Relaxed surfaces of BaLa2W6Si6C3 (P4/mmm)

Miller indices refer to the conventional cell with roughly a = 4.2 Å, c = 16.8 Å. A slab's termination, or an adsorbate's site, needn't be the most stable one. Unless it was free, the lattice is the bulk crystal's, which may come from another functional.

A (001) slab (2 Ba, 6 C, 4 La, 12 Si and 12 W atoms), relaxed in r2SCAN:
36
Lattice="5.9842 0 0 0 5.9842 0 0 0 32.6843" pbc="T T F"
Ba 0 0 7.935
Si 2.992 0 9.328
Si 0 2.992 9.328
C 0 0 10.75
C 2.992 2.992 10.691
W 1.505 1.505 10.869
W 4.479 1.505 10.869
W 1.505 4.479 10.869
W 4.479 4.479 10.869
Si 2.992 0 12.344
Si 0 2.992 12.344
La 0 0 13.598
La 2.992 2.992 13.59
Si 2.992 0 14.826
Si 0 2.992 14.826
C 0 0 16.346
W 1.496 1.496 16.342
W 4.488 1.496 16.342
C 2.992 2.992 16.338
W 1.496 4.488 16.342
W 4.488 4.488 16.342
Si 2.992 0 17.858
Si 0 2.992 17.858
La 0 0 19.094
La 2.992 2.992 19.086
Si 2.992 0 20.34
Si 0 2.992 20.34
W 1.487 1.487 21.816
W 4.497 1.487 21.816
W 1.487 4.497 21.816
W 4.497 4.497 21.816
C 2.992 2.992 21.935
C 0 0 21.993
Si 2.992 0 23.356
Si 0 2.992 23.356
Ba 2.992 2.992 24.749

A (001) slab (1 Ba, 3 C, 2 La, 6 Si and 6 W atoms), relaxed in r2SCAN with the first 8 atoms held:
18
Lattice="4.2315 0 0 0 4.2315 0 0 0 31.273" pbc="T T F"
Si 2.116 2.116 12.35
La 0 0 13.6
Si 2.116 2.116 14.825
C 0 0 16.342
W 2.116 0 16.342
W 0 2.116 16.342
Si 2.116 2.116 17.859
La 0 0 19.084
Ba 0 0 7.92
Si 2.116 2.116 9.293
C 0 0 10.802
W 2.116 0 10.861
W 0 2.116 10.861
Si 2.116 2.116 20.32
C 0 0 21.752
W 2.116 0 21.864
W 0 2.116 21.864
Si 2.116 2.116 23.191
